Relaxed structures from a DFT study of Al at the Σ7 (111) twist grain boundary in fcc Cu

They can include metastable forms and reference structures, such as a clean host or a free molecule. Learned potentials proposed many of the starting structures, and made any amorphous part.

A periodic cell (AlCu272), relaxed in r2SCAN with the first 42 atoms held:
273
Lattice="10.0342 5.7932 0 -10.0342 5.7932 0 0.9193 1.8469 27.0566" pbc="T T T"
Cu -2.649 2.04 0.041
Cu -4.966 2.892 0.038
Cu 1.723 2.892 0.038
Cu -0.711 3.716 0.015
Cu 5.978 3.716 0.015
Cu -7.898 6.226 0.034
Cu -1.209 6.226 0.034
Cu 5.481 6.226 0.034
Cu -5.994 7.833 0.041
Cu 0.696 7.833 0.041
Cu -1.621 8.685 0.038
Cu 2.634 9.509 0.015
Cu -0.296 1.278 0.087
Cu -3.052 4.601 0.088
Cu 3.637 4.601 0.088
Cu -5.489 5.315 0.107
Cu 1.201 5.315 0.107
Cu 7.89 5.315 0.107
Cu -3.64 7.071 0.087
Cu 3.049 7.071 0.087
Cu 0.293 10.394 0.088
Cu 1.228 2.668 24.914
Cu -2.705 5.989 24.91
Cu 3.984 5.988 24.91
Cu -4.551 7.746 24.891
Cu 2.138 7.746 24.891
Cu 8.828 7.746 24.891
Cu -2.117 8.461 24.914
Cu 4.572 8.461 24.914
Cu 0.64 11.782 24.91
Cu 3.565 3.552 24.982
Cu -0.69 4.374 24.962
Cu -5.063 5.232 24.956
Cu 1.626 5.232 24.956
Cu -6.964 6.836 24.963
Cu -0.274 6.836 24.963
Cu 6.415 6.836 24.963
Cu 0.22 9.345 24.982
Cu 6.91 9.345 24.982
Cu -4.034 10.167 24.962
Cu 2.655 10.167 24.962
Cu -1.718 11.024 24.956
Cu 2.63 1.781 2.119
Cu 0.248 2.626 2.111
Cu -2.141 3.43 2.108
Cu 4.548 3.429 2.108
Cu -4.524 4.261 2.134
Cu 2.166 4.26 2.134
Cu -6.942 5.092 2.115
Cu -0.253 5.092 2.115
Cu 6.437 5.092 2.115
Cu -9.319 5.937 2.13
Cu -2.628 5.937 2.131
Cu 4.061 5.938 2.13
Cu -5.024 6.745 2.133
Cu 1.665 6.745 2.132
Cu 8.354 6.745 2.133
Cu -0.715 7.574 2.119
Cu 5.975 7.575 2.119
Cu -3.097 8.42 2.112
Cu 3.593 8.42 2.111
Cu 1.203 9.223 2.107
Cu -1.18 10.053 2.134
Cu 1.193 1.504 4.183
Cu -1.193 2.328 4.181
Cu -3.58 3.153 4.184
Cu 3.109 3.151 4.183
Cu -5.974 3.986 4.182
Cu 0.715 3.986 4.181
Cu -1.677 4.809 4.181
Cu 5.013 4.809 4.179
Cu -4.062 5.639 4.191
Cu 2.627 5.638 4.188
Cu 9.316 5.638 4.19
Cu -6.455 6.463 4.186
Cu 0.234 6.463 4.183
Cu 6.924 6.464 4.184
Cu -2.152 7.299 4.184
Cu 4.538 7.299 4.181
Cu -4.538 8.122 4.182
Cu 2.151 8.122 4.178
Cu -0.236 8.945 4.184
Cu -2.63 9.78 4.184
Cu 1.667 10.602 4.178
Cu -0.246 1.218 6.247
Cu 1.665 2.87 6.243
Cu -0.723 3.701 6.245
Cu -3.112 4.527 6.248
Cu 3.577 4.525 6.243
Cu -5.5 5.356 6.25
Cu 1.189 5.355 6.246
Cu 7.878 5.356 6.25
Cu -7.892 6.182 6.244
Cu -1.202 6.183 6.244
Cu 5.488 6.183 6.241
Cu -3.59 7.013 6.248
Cu 3.1 7.013 6.241
Cu -5.978 7.836 6.248
Cu 0.711 7.837 6.245
Cu 7.402 7.838 6.247
Cu -1.679 8.666 6.247
Cu 5.012 8.667 6.244
Cu -4.07 9.495 6.246
Cu 2.62 9.495 6.242
Cu 0.231 10.319 6.245
Cu 0.223 2.591 8.308
Cu -2.163 3.417 8.313
Cu 4.525 3.416 8.312
Cu -4.55 4.24 8.311
Cu 2.137 4.235 8.302
Cu -6.937 5.074 8.308
Cu -0.247 5.075 8.308
Cu 6.442 5.076 8.309
Cu -2.639 5.901 8.305
Cu 4.05 5.899 8.295
Cu -5.025 6.729 8.315
Cu 1.664 6.729 8.305
Cu 8.353 6.729 8.316
Cu -7.418 7.55 8.308
Cu -0.728 7.553 8.309
Cu 5.963 7.553 8.307
Cu -3.122 8.387 8.31
Cu 3.568 8.389 8.301
Cu 1.179 9.211 8.307
Cu -1.207 10.035 8.31
Cu 0.703 11.692 8.304
Cu 2.612 5.592 10.342
Cu 4.511 7.28 10.346
Cu 1.167 1.482 10.362
Cu -1.214 2.314 10.387
Cu -3.604 3.119 10.382
Cu 3.083 3.114 10.378
Cu 0.702 3.96 10.371
Cu -1.678 4.793 10.362
Cu 5.009 4.794 10.359
Cu -4.071 5.603 10.366
Cu -6.449 6.446 10.377
Cu 0.241 6.448 10.375
Cu 6.926 6.449 10.382
Cu -2.178 7.281 10.36
Cu -4.56 8.109 10.388
Cu 2.126 8.111 10.369
Cu -0.263 8.915 10.38
Cu -2.644 9.761 10.376
Cu 4.048 9.759 10.374
Cu 1.665 10.584 10.361
Cu -0.73 11.397 10.368
Cu -0.703 3.704 12.45
Cu -3.067 4.463 12.41
Cu 3.619 4.461 12.4
Cu 1.187 5.313 12.45
Cu -7.898 6.212 12.385
Cu -1.217 6.221 12.384
Cu 5.462 6.225 12.386
Cu -3.645 6.941 12.414
Cu 3.025 6.926 12.364
Cu 9.737 6.935 12.416
Cu 0.279 10.259 12.411
Cu 1.609 2.849 12.46
Cu -5.491 5.326 12.458
Cu 7.881 5.327 12.464
Cu -5.989 7.829 12.478
Cu 0.693 7.828 12.473
Cu 7.395 7.828 12.479
Cu 4.953 8.648 12.457
Cu -1.738 8.65 12.457
Cu -4.049 9.507 12.453
Cu 2.641 9.489 12.451
Cu 0.286 1.656 14.642
Cu 2.647 2.41 14.6
Cu -1.718 3.268 14.595
Cu 0.707 4.083 14.571
Cu -3.63 4.984 14.636
Cu 3.054 4.961 14.633
Cu -5.482 6.597 14.588
Cu 1.199 6.588 14.579
Cu 7.9 6.594 14.592
Cu -3.057 7.447 14.638
Al 3.639 7.454 14.597
Cu -0.703 8.206 14.596
Cu 6.015 8.223 14.601
Cu -5.072 9.052 14.591
Cu 1.6 9.073 14.593
Cu -2.634 9.874 14.571
Cu 4.054 9.906 14.576
Cu -0.297 10.772 14.638
Cu -1.203 5.693 14.668
Cu 5.507 5.682 14.673
Cu 2.133 11.496 14.676
Cu -0.255 3.008 16.673
Cu 2.134 3.813 16.668
Cu -2.172 4.642 16.693
Cu 4.52 4.639 16.694
Cu -6.445 5.484 16.681
Cu 0.246 5.472 16.675
Cu 6.945 5.473 16.681
Cu -4.068 6.322 16.685
Cu 2.622 6.315 16.687
Cu 9.317 6.319 16.69
Cu -8.363 7.135 16.697
Cu -1.673 7.128 16.69
Cu 5.024 7.128 16.693
Cu -5.982 7.96 16.679
Cu 0.707 7.955 16.677
Cu 7.405 7.955 16.683
Cu -3.597 8.803 16.667
Cu 3.088 8.808 16.668
Cu -1.204 9.606 16.665
Cu 5.484 9.613 16.669
Cu 1.173 10.441 16.699
Cu 1.18 2.723 18.745
Cu -3.122 3.542 18.749
Cu 3.567 3.545 18.748
Cu -0.729 4.375 18.745
Cu 5.963 4.377 18.745
Cu -5.024 5.203 18.744
Cu 1.664 5.202 18.745
Cu -2.64 6.029 18.749
Cu -0.248 6.854 18.746
Cu -4.551 7.691 18.742
Cu 2.141 7.689 18.744
Cu 8.83 7.688 18.747
Cu -2.162 8.514 18.739
Cu 4.526 8.513 18.742
Cu 0.227 9.335 18.747
Cu 2.619 10.171 18.748
Cu -1.675 10.994 18.745
Cu 4.051 6.03 18.753
Cu -6.937 6.859 18.751
Cu 6.444 6.854 18.751
Cu 0.708 11.823 18.755
Cu -1.688 3.267 20.812
Cu 0.705 4.102 20.81
Cu -3.596 4.923 20.814
Cu 3.093 4.924 20.816
Cu -1.21 5.748 20.812
Cu 5.48 5.747 20.814
Cu -5.512 6.583 20.809
Cu 1.177 6.584 20.809
Cu 7.867 6.582 20.811
Cu -3.121 7.408 20.804
Cu 3.568 7.408 20.808
Cu 10.258 7.408 20.807
Cu -7.426 8.237 20.815
Cu -0.736 8.236 20.812
Cu 5.953 8.235 20.815
Cu -5.034 9.061 20.811
Cu 1.657 9.061 20.813
Cu -2.639 9.894 20.808
Cu 4.051 9.894 20.81
Cu -0.25 10.716 20.816
Cu 2.136 11.542 20.815
Cu -0.243 3.001 22.863
Cu 2.139 3.831 22.889
Cu -2.16 4.634 22.886
Cu 4.529 4.633 22.886
Cu 0.221 5.48 22.877
Cu 6.91 5.479 22.877
Cu -4.087 6.309 22.863
Cu 2.601 6.309 22.864
Cu -8.382 7.118 22.869
Cu -1.692 7.118 22.867
Cu 4.997 7.117 22.869
Cu -6.006 7.962 22.881
Cu 0.684 7.962 22.882
Cu 7.374 7.961 22.881
Cu -3.588 8.794 22.862
Cu 3.102 8.794 22.864
Cu -1.206 9.624 22.888
Cu 5.485 9.624 22.889
Cu 1.185 10.427 22.886
Cu 3.566 11.273 22.877
Cu -0.742 12.102 22.864

A periodic cell (Cu273), relaxed in r2SCAN with the first 42 atoms held:
273
Lattice="10.0342 5.7932 0 -10.0342 5.7932 0 0.9193 1.8469 27.0566" pbc="T T T"
Cu -2.649 2.04 0.041
Cu -4.966 2.892 0.038
Cu 1.723 2.892 0.038
Cu -0.711 3.716 0.015
Cu 5.978 3.716 0.015
Cu -7.898 6.226 0.034
Cu -1.209 6.226 0.034
Cu 5.481 6.226 0.034
Cu -5.994 7.833 0.041
Cu 0.696 7.833 0.041
Cu -1.621 8.685 0.038
Cu 2.634 9.509 0.015
Cu -0.296 1.278 0.087
Cu -3.052 4.601 0.088
Cu 3.637 4.601 0.088
Cu -5.489 5.315 0.107
Cu 1.201 5.315 0.107
Cu 7.89 5.315 0.107
Cu -3.64 7.071 0.087
Cu 3.049 7.071 0.087
Cu 0.293 10.394 0.088
Cu 1.228 2.668 24.914
Cu -2.705 5.989 24.91
Cu 3.984 5.988 24.91
Cu -4.551 7.746 24.891
Cu 2.138 7.746 24.891
Cu 8.828 7.746 24.891
Cu -2.117 8.461 24.914
Cu 4.572 8.461 24.914
Cu 0.64 11.782 24.91
Cu 3.565 3.552 24.982
Cu -0.69 4.374 24.962
Cu -5.063 5.232 24.956
Cu 1.626 5.232 24.956
Cu -6.964 6.836 24.963
Cu -0.274 6.836 24.963
Cu 6.415 6.836 24.963
Cu 0.22 9.345 24.982
Cu 6.91 9.345 24.982
Cu -4.034 10.167 24.962
Cu 2.655 10.167 24.962
Cu -1.718 11.024 24.956
Cu 2.634 1.785 2.12
Cu 0.252 2.63 2.112
Cu -2.138 3.433 2.109
Cu 4.552 3.433 2.109
Cu -4.52 4.264 2.135
Cu 2.169 4.263 2.135
Cu -6.939 5.096 2.116
Cu -0.249 5.095 2.116
Cu 6.441 5.096 2.116
Cu -9.314 5.94 2.131
Cu -2.625 5.941 2.131
Cu 4.065 5.941 2.131
Cu -5.021 6.748 2.134
Cu 1.669 6.748 2.134
Cu 8.358 6.748 2.134
Cu -0.711 7.578 2.12
Cu 5.979 7.578 2.121
Cu -3.093 8.423 2.112
Cu 3.596 8.423 2.112
Cu 1.207 9.226 2.109
Cu -1.176 10.057 2.135
Cu 1.201 1.512 4.184
Cu -1.186 2.335 4.182
Cu -3.573 3.159 4.186
Cu 3.117 3.159 4.186
Cu -5.967 3.992 4.184
Cu 0.723 3.992 4.184
Cu -1.669 4.816 4.181
Cu 5.02 4.816 4.181
Cu -4.055 5.645 4.191
Cu 2.635 5.645 4.191
Cu 9.324 5.645 4.191
Cu -6.447 6.47 4.186
Cu 0.242 6.47 4.186
Cu 6.932 6.47 4.186
Cu -2.144 7.305 4.184
Cu 4.546 7.305 4.184
Cu -4.53 8.128 4.182
Cu 2.159 8.128 4.182
Cu -0.228 8.952 4.186
Cu -2.622 9.786 4.184
Cu 1.675 10.609 4.181
Cu -0.233 1.229 6.248
Cu 1.677 2.882 6.248
Cu -0.713 3.711 6.247
Cu -3.101 4.535 6.249
Cu 3.588 4.536 6.249
Cu -7.88 6.192 6.246
Cu -1.19 6.192 6.246
Cu 5.499 6.192 6.246
Cu -3.578 7.022 6.248
Cu 3.111 7.022 6.248
Cu -5.967 7.846 6.25
Cu 0.723 7.846 6.25
Cu 7.412 7.846 6.25
Cu -1.667 8.675 6.248
Cu 5.022 8.675 6.248
Cu -4.058 9.504 6.247
Cu 2.632 9.504 6.247
Cu 0.243 10.329 6.249
Cu -5.489 5.365 6.251
Cu 1.2 5.365 6.251
Cu 7.89 5.365 6.251
Cu 0.238 2.606 8.311
Cu -2.149 3.429 8.315
Cu 4.54 3.429 8.315
Cu -4.536 4.252 8.312
Cu 2.154 4.252 8.312
Cu -6.922 5.088 8.31
Cu -0.232 5.088 8.31
Cu 6.457 5.088 8.31
Cu -2.625 5.912 8.305
Cu 4.065 5.912 8.305
Cu -5.01 6.741 8.315
Cu 1.679 6.742 8.315
Cu 8.369 6.742 8.315
Cu -7.402 7.565 8.312
Cu -0.713 7.565 8.312
Cu 5.976 7.565 8.312
Cu -3.107 8.399 8.311
Cu 3.583 8.399 8.311
Cu 1.195 9.222 8.315
Cu -1.191 10.046 8.312
Cu 0.72 11.706 8.305
Cu 1.186 1.501 10.361
Cu -1.197 2.331 10.387
Cu -3.587 3.135 10.385
Cu 3.103 3.135 10.385
Cu 0.72 3.98 10.376
Cu -1.66 4.809 10.363
Cu 5.03 4.809 10.363
Cu -4.054 5.617 10.366
Cu 2.635 5.617 10.366
Cu -6.43 6.462 10.38
Cu 0.259 6.462 10.38
Cu 6.949 6.462 10.38
Cu -2.159 7.294 10.361
Cu 4.531 7.294 10.361
Cu -4.542 8.124 10.387
Cu 2.147 8.124 10.387
Cu -0.242 8.928 10.385
Cu -2.625 9.774 10.376
Cu 4.065 9.774 10.376
Cu 1.685 10.602 10.363
Cu -0.71 11.41 10.366
Cu -3.04 4.487 12.413
Cu 3.65 4.487 12.413
Cu -7.878 6.242 12.388
Cu -1.188 6.242 12.388
Cu 5.502 6.242 12.388
Cu -3.625 6.955 12.408
Cu 3.065 6.955 12.408
Cu 9.754 6.955 12.408
Cu 0.305 10.28 12.412
Cu 1.628 2.873 12.458
Cu -0.687 3.723 12.455
Cu -5.471 5.333 12.463
Cu 1.219 5.333 12.463
Cu 7.909 5.333 12.464
Cu -5.97 7.843 12.481
Cu 0.72 7.843 12.481
Cu 7.409 7.843 12.481
Cu -1.716 8.666 12.458
Cu 4.973 8.667 12.458
Cu -4.032 9.516 12.455
Cu 2.657 9.516 12.455
Cu 0.269 1.641 14.645
Cu 2.632 2.393 14.599
Cu -1.744 3.252 14.589
Cu 0.691 4.074 14.571
Cu -3.661 4.958 14.637
Cu 3.029 4.958 14.637
Cu -5.505 6.58 14.591
Cu 1.184 6.58 14.591
Cu 7.874 6.58 14.591
Cu -3.076 7.435 14.645
Cu 3.613 7.435 14.645
Cu -0.713 8.186 14.599
Cu 5.976 8.186 14.599
Cu -5.088 9.045 14.59
Cu 1.601 9.046 14.59
Cu -2.654 9.868 14.571
Cu 4.036 9.867 14.571
Cu -0.316 10.751 14.636
Cu -1.231 5.675 14.665
Cu 5.459 5.675 14.665
Cu 2.114 11.468 14.665
Cu -0.27 2.997 16.669
Cu 2.12 3.8 16.665
Cu -2.188 4.628 16.692
Cu 4.501 4.628 16.692
Cu -6.459 5.462 16.673
Cu 0.23 5.462 16.673
Cu 6.92 5.462 16.673
Cu -4.082 6.305 16.686
Cu 2.607 6.305 16.686
Cu 9.297 6.305 16.685
Cu -8.377 7.115 16.691
Cu -1.688 7.115 16.691
Cu 5.002 7.115 16.691
Cu -5.995 7.944 16.677
Cu 0.694 7.944 16.677
Cu 7.384 7.943 16.678
Cu -3.615 8.79 16.669
Cu 3.075 8.79 16.669
Cu -1.224 9.593 16.665
Cu 5.465 9.593 16.665
Cu 1.157 10.422 16.692
Cu 1.17 2.71 18.74
Cu -3.132 3.532 18.746
Cu 3.557 3.532 18.746
Cu -0.738 4.366 18.743
Cu 5.951 4.366 18.743
Cu -5.035 5.191 18.741
Cu 1.655 5.191 18.741
Cu -2.65 6.019 18.75
Cu 4.04 6.019 18.75
Cu -6.948 6.844 18.746
Cu -0.259 6.844 18.746
Cu 6.431 6.844 18.746
Cu -4.561 7.679 18.742
Cu 2.128 7.679 18.742
Cu 8.818 7.679 18.742
Cu -2.175 8.504 18.74
Cu 4.515 8.503 18.74
Cu 0.212 9.326 18.747
Cu 2.607 10.159 18.743
Cu -1.69 10.984 18.741
Cu 0.695 11.812 18.75
Cu -1.696 3.261 20.81
Cu 0.698 4.094 20.807
Cu -3.604 4.917 20.814
Cu 3.085 4.917 20.814
Cu -1.218 5.741 20.811
Cu 5.472 5.741 20.811
Cu -5.52 6.575 20.807
Cu 1.169 6.575 20.807
Cu 7.858 6.575 20.807
Cu -3.129 7.401 20.804
Cu 3.56 7.401 20.804
Cu 10.25 7.401 20.804
Cu -7.434 8.228 20.812
Cu -0.744 8.228 20.812
Cu 5.945 8.229 20.812
Cu -5.041 9.054 20.81
Cu 1.648 9.054 20.811
Cu -2.647 9.887 20.807
Cu 4.043 9.887 20.807
Cu -0.26 10.71 20.814
Cu 2.127 11.534 20.811
Cu -0.247 2.997 22.861
Cu 2.135 3.827 22.887
Cu -2.165 4.63 22.885
Cu 4.525 4.63 22.885
Cu 0.217 5.476 22.876
Cu 6.906 5.476 22.876
Cu -4.092 6.305 22.863
Cu 2.598 6.305 22.863
Cu -8.386 7.114 22.867
Cu -1.697 7.114 22.867
Cu 4.993 7.114 22.867
Cu -6.01 7.958 22.881
Cu 0.68 7.958 22.881
Cu 7.369 7.958 22.881
Cu -3.592 8.791 22.861
Cu 3.098 8.791 22.861
Cu -1.21 9.62 22.887
Cu 5.48 9.62 22.888
Cu 1.18 10.424 22.885
Cu 3.562 11.269 22.876
Cu -0.747 12.098 22.863

A slab (AlCu272), relaxed in r2SCAN with the first 42 atoms held:
273
Lattice="10.0342 5.7932 0 -10.0342 5.7932 0 0 0 37.83" pbc="T T F"
Cu -1.196 1.985 16.758
Cu 1.238 2.7 16.771
Cu -3.12 3.577 16.845
Cu 3.57 3.576 16.845
Cu -7.377 4.401 16.824
Cu -0.688 4.401 16.824
Cu 6.002 4.401 16.824
Cu -5.055 5.263 16.818
Cu 1.634 5.263 16.818
Cu 8.324 5.262 16.818
Cu -9.389 6.02 16.764
Cu -2.7 6.02 16.764
Cu 3.989 6.02 16.764
Cu -6.956 6.858 16.823
Cu -0.267 6.858 16.823
Cu 6.422 6.858 16.823
Cu -4.541 7.778 16.758
Cu 2.148 7.778 16.758
Cu -2.107 8.493 16.771
Cu 4.583 8.493 16.771
Cu 0.225 9.37 16.845
Cu -6.488 5.548 18.933
Cu 0.201 5.548 18.933
Cu 6.891 5.547 18.933
Cu -1.233 1.346 19.019
Cu -3.642 2.269 18.954
Cu 3.047 2.269 18.954
Cu 0.613 3.101 19.006
Cu -1.733 3.868 18.957
Cu 4.956 3.868 18.957
Cu -4.057 4.72 18.957
Cu 2.633 4.72 18.957
Cu -8.827 6.426 19.011
Cu -2.138 6.426 19.011
Cu 4.552 6.426 19.011
Cu -4.577 7.139 19.019
Cu 2.112 7.139 19.019
Cu -0.297 8.062 18.954
Cu -2.732 8.894 19.006
Cu 3.957 8.894 19.006
Cu 1.612 9.661 18.957
Cu -0.712 10.513 18.957
Cu 0.213 1.638 6.511
Cu -4.087 2.466 6.513
Cu 2.602 2.466 6.512
Cu -1.698 3.294 6.512
Cu 4.991 3.294 6.512
Cu -5.998 4.121 6.513
Cu 0.691 4.121 6.513
Cu -3.609 4.949 6.512
Cu 3.08 4.949 6.512
Cu -7.909 5.776 6.513
Cu -1.22 5.776 6.513
Cu 5.47 5.777 6.513
Cu -5.521 6.604 6.513
Cu 1.169 6.604 6.512
Cu 7.858 6.604 6.513
Cu -3.131 7.432 6.511
Cu 3.558 7.432 6.511
Cu -0.742 8.259 6.512
Cu 1.647 9.087 6.512
Cu -2.653 9.915 6.513
Cu -0.264 10.742 6.512
Cu -0.742 0.533 8.554
Cu 1.647 1.361 8.554
Cu -2.654 2.188 8.556
Cu -0.265 3.016 8.554
Cu -4.565 3.844 8.556
Cu 2.125 3.844 8.555
Cu -2.176 4.67 8.556
Cu 4.513 4.671 8.556
Cu -6.476 5.499 8.556
Cu 0.213 5.499 8.556
Cu 6.902 5.499 8.556
Cu -4.087 6.326 8.554
Cu 2.602 6.326 8.554
Cu -1.698 7.154 8.554
Cu 4.991 7.154 8.554
Cu -5.999 7.982 8.555
Cu 0.69 7.981 8.555
Cu -3.61 8.809 8.554
Cu 3.08 8.809 8.554
Cu -1.22 9.637 8.555
Cu 1.169 10.463 8.555
Cu -1.218 1.91 10.609
Cu 1.172 2.739 10.61
Cu -3.129 3.566 10.614
Cu 3.56 3.566 10.614
Cu -7.429 4.392 10.612
Cu -0.74 4.392 10.612
Cu 5.95 4.392 10.612
Cu -5.04 5.222 10.612
Cu 1.65 5.222 10.612
Cu 8.339 5.222 10.612
Cu -9.34 6.048 10.61
Cu -2.651 6.048 10.61
Cu 4.038 6.048 10.61
Cu -6.953 6.877 10.612
Cu -0.264 6.877 10.612
Cu 6.426 6.876 10.612
Cu -4.563 7.704 10.61
Cu 2.126 7.704 10.609
Cu -2.173 8.532 10.61
Cu 4.516 8.532 10.61
Cu 0.215 9.359 10.614
Cu 0.219 1.64 12.667
Cu -4.084 2.47 12.677
Cu 2.606 2.47 12.677
Cu -1.692 3.292 12.677
Cu 4.997 3.292 12.677
Cu -5.988 4.126 12.674
Cu 0.702 4.126 12.673
Cu -3.6 4.951 12.677
Cu 3.089 4.951 12.677
Cu -7.904 5.773 12.674
Cu -1.214 5.773 12.674
Cu 5.475 5.773 12.674
Cu -5.519 6.608 12.674
Cu 1.171 6.608 12.673
Cu 7.86 6.608 12.673
Cu -3.125 7.433 12.667
Cu 3.564 7.433 12.667
Cu -0.739 8.263 12.677
Cu 1.653 9.085 12.677
Cu -2.643 9.919 12.673
Cu -0.256 10.744 12.677
Cu -0.743 0.544 14.724
Cu 1.655 1.351 14.726
Cu -2.658 2.194 14.746
Cu -0.24 3.026 14.724
Cu -4.547 3.859 14.748
Cu 2.143 3.859 14.749
Cu -2.159 4.66 14.746
Cu 4.531 4.66 14.746
Cu -6.467 5.504 14.738
Cu 0.222 5.504 14.738
Cu 6.912 5.504 14.738
Cu -4.087 6.337 14.724
Cu 2.602 6.337 14.724
Cu -1.689 7.144 14.727
Cu 5 7.144 14.726
Cu -6.003 7.988 14.746
Cu 0.687 7.987 14.746
Cu -3.585 8.82 14.724
Cu 3.105 8.819 14.724
Cu -1.202 9.652 14.749
Cu 1.186 10.453 14.746
Cu -3.145 3.61 21.04
Cu 3.544 3.61 21.041
Cu -5.528 4.453 21.03
Cu 1.161 4.452 21.031
Cu -7.916 5.256 21.029
Cu -1.227 5.255 21.03
Cu 5.463 5.256 21.031
Cu -6.029 6.92 21.034
Cu 0.66 6.919 21.034
Cu 7.35 6.92 21.034
Cu 0.199 9.402 21.04
Cu -2.184 10.245 21.031
Cu -0.267 0.295 21.054
Cu 1.63 1.971 21.053
Cu -0.768 2.777 21.052
Cu -3.611 6.088 21.054
Cu 3.078 6.088 21.055
Cu -1.715 7.764 21.053
Cu 4.975 7.764 21.053
Cu -4.112 8.571 21.053
Cu 2.578 8.57 21.052
Cu 0.196 1.675 23.113
Cu -2.197 2.5 23.108
Cu -4.58 3.335 23.106
Cu 2.108 3.334 23.108
Cu -6.967 4.157 23.101
Cu -0.278 4.156 23.104
Cu 6.411 4.157 23.105
Cu -2.665 4.982 23.108
Cu 4.024 4.982 23.109
Cu -5.059 5.816 23.103
Cu 1.63 5.814 23.103
Cu 8.318 5.815 23.103
Cu -7.451 6.639 23.103
Cu -0.762 6.637 23.103
Cu 5.928 6.638 23.105
Cu -3.148 7.468 23.114
Cu 3.542 7.468 23.113
Cu -5.541 8.293 23.109
Cu 1.149 8.292 23.105
Cu -1.237 9.127 23.107
Cu 0.678 10.775 23.105
Cu -1.24 1.393 25.172
Cu -3.629 2.221 25.173
Cu 3.061 2.22 25.174
Cu 0.674 3.048 25.175
Cu -1.715 3.875 25.174
Cu 4.975 3.875 25.175
Cu -4.104 4.706 25.171
Cu 2.585 4.705 25.174
Cu -6.494 5.532 25.168
Cu 0.196 5.53 25.169
Cu 6.884 5.532 25.172
Cu -8.884 6.358 25.171
Cu -2.193 6.359 25.175
Cu 4.496 6.359 25.175
Cu -4.583 7.187 25.176
Cu 2.106 7.185 25.171
Cu -0.283 8.013 25.169
Cu -2.671 8.843 25.175
Cu 4.019 8.844 25.171
Cu 1.63 9.668 25.167
Cu -0.76 10.499 25.169
Cu -0.289 0.287 27.236
Cu 1.624 1.939 27.239
Cu -0.764 2.768 27.239
Cu -3.153 3.598 27.237
Cu 3.536 3.595 27.241
Cu -5.54 4.427 27.235
Cu 1.148 4.423 27.239
Cu -7.93 5.253 27.23
Cu -1.24 5.252 27.237
Cu 5.447 5.253 27.241
Cu -3.629 6.081 27.241
Cu 3.057 6.08 27.24
Cu -6.02 6.906 27.239
Cu 0.67 6.904 27.235
Cu 7.357 6.908 27.239
Cu -1.717 7.734 27.239
Cu 4.968 7.737 27.239
Cu -4.107 8.562 27.242
Cu 2.582 8.561 27.231
Cu 0.191 9.389 27.23
Cu -2.197 10.219 27.239
Cu 0.191 1.656 29.3
Cu -2.199 2.488 29.295
Cu -4.588 3.318 29.299
Cu 2.102 3.312 29.298
Cu -6.98 4.142 29.29
Cu -0.286 4.14 29.296
Cu 6.404 4.144 29.3
Cu -2.672 4.97 29.295
Cu 4.013 4.97 29.3
Cu -5.065 5.797 29.3
Cu 1.624 5.799 29.299
Cu 8.316 5.798 29.3
Cu -7.453 6.624 29.297
Cu -0.76 6.625 29.299
Cu 5.924 6.628 29.298
Cu -3.15 7.453 29.299
Cu 3.536 7.454 29.297
Cu -5.541 8.279 29.3
Cu 1.15 8.285 29.29
Cu -1.241 9.108 29.296
Cu 0.672 10.759 29.29
Cu -1.241 1.384 31.339
Cu -3.627 2.207 31.338
Cu 3.063 2.212 31.341
Cu 0.673 3.038 31.34
Cu -1.717 3.864 31.339
Cu 4.971 3.864 31.342
Cu -4.103 4.691 31.338
Cu 2.583 4.691 31.34
Cu 0.191 5.516 31.338
Cu 6.882 5.52 31.34
Cu -2.198 6.346 31.339
Cu 4.496 6.343 31.341
Cu -4.584 7.175 31.34
Cu -2.677 8.83 31.341
Cu -6.492 5.521 31.354
Cu -8.884 6.352 31.354
Cu 2.105 7.168 31.352
Cu -0.29 7.998 31.352
Cu 4.022 8.826 31.353
Cu -0.767 10.487 31.353
Al 1.627 9.656 31.487
